Relaxed crystal structures

Sc5CuIn3 (P63/mcm), relaxed in r2SCAN+rVV10:
{"group": "P6_3/mcm", "cell": {"a": 8.605, "c": 6.134}, "sites": [["Sc", "4d", "1/3", "2/3", 0], ["Sc", "6g", 0.2571, 0, 0.25], ["Cu", "2b", 0, 0, 0], ["In", "6g", 0.6083, 0, 0.25]]}

Y5CuPb3 (P63/mcm), relaxed in r2SCAN+rVV10:
{"group": "P6_3/mcm", "cell": {"a": 9.126, "c": 6.66}, "sites": [["Y", "4d", "1/3", "2/3", 0], ["Y", "6g", 0.2528, 0, 0.25], ["Cu", "2b", 0, 0, 0], ["Pb", "6g", 0.6106, 0, 0.25]]}

Lu5NiPb3 (P63/mcm), relaxed in r2SCAN+rVV10:
{"group": "P6_3/mcm", "cell": {"a": 8.88, "c": 6.474}, "sites": [["Lu", "4d", "1/3", "2/3", 0], ["Lu", "6g", 0.2379, 0, 0.25], ["Ni", "2b", 0, 0, 0], ["Pb", "6g", 0.6009, 0, 0.25]]}

Lu5NiPb3 (P-62m), relaxed in r2SCAN+rVV10:
{"group": "P-62m", "cell": {"a": 8.891, "c": 6.451}, "sites": [["Lu", "4h", "1/3", "2/3", 0.2502], ["Lu", "3f", 0.2495, 0, 0], ["Lu", "3g", 0.7716, 0, 0.5], ["Ni", "2e", 0, 0, 0.2136], ["Pb", "3f", 0.6069, 0, 0], ["Pb", "3g", 0.402, 0, 0.5]]}

Zr5SiSb3 (P63/mcm), relaxed in r2SCAN+rVV10:
{"group": "P6_3/mcm", "cell": {"a": 8.616, "c": 5.817}, "sites": [["Zr", "4d", "1/3", "2/3", 0], ["Zr", "6g", 0.2603, 0, 0.25], ["Si", "2b", 0, 0, 0], ["Sb", "6g", 0.6049, 0, 0.25]]}

Zr5In3Si (P63/mcm), relaxed in r2SCAN+rVV10:
{"group": "P6_3/mcm", "cell": {"a": 8.714, "c": 5.838}, "sites": [["Zr", "4d", "1/3", "2/3", 0], ["Zr", "6g", 0.2543, 0, 0.25], ["Si", "2b", 0, 0, 0], ["In", "6g", 0.6093, 0, 0.25]]}

Hf5NiPb3 (P63/mcm), relaxed in r2SCAN+rVV10:
{"group": "P6_3/mcm", "cell": {"a": 8.623, "c": 5.822}, "sites": [["Hf", "4d", "1/3", "2/3", 0], ["Hf", "6g", 0.2461, 0, 0.25], ["Ni", "2b", 0, 0, 0], ["Pb", "6g", 0.6064, 0, 0.25]]}
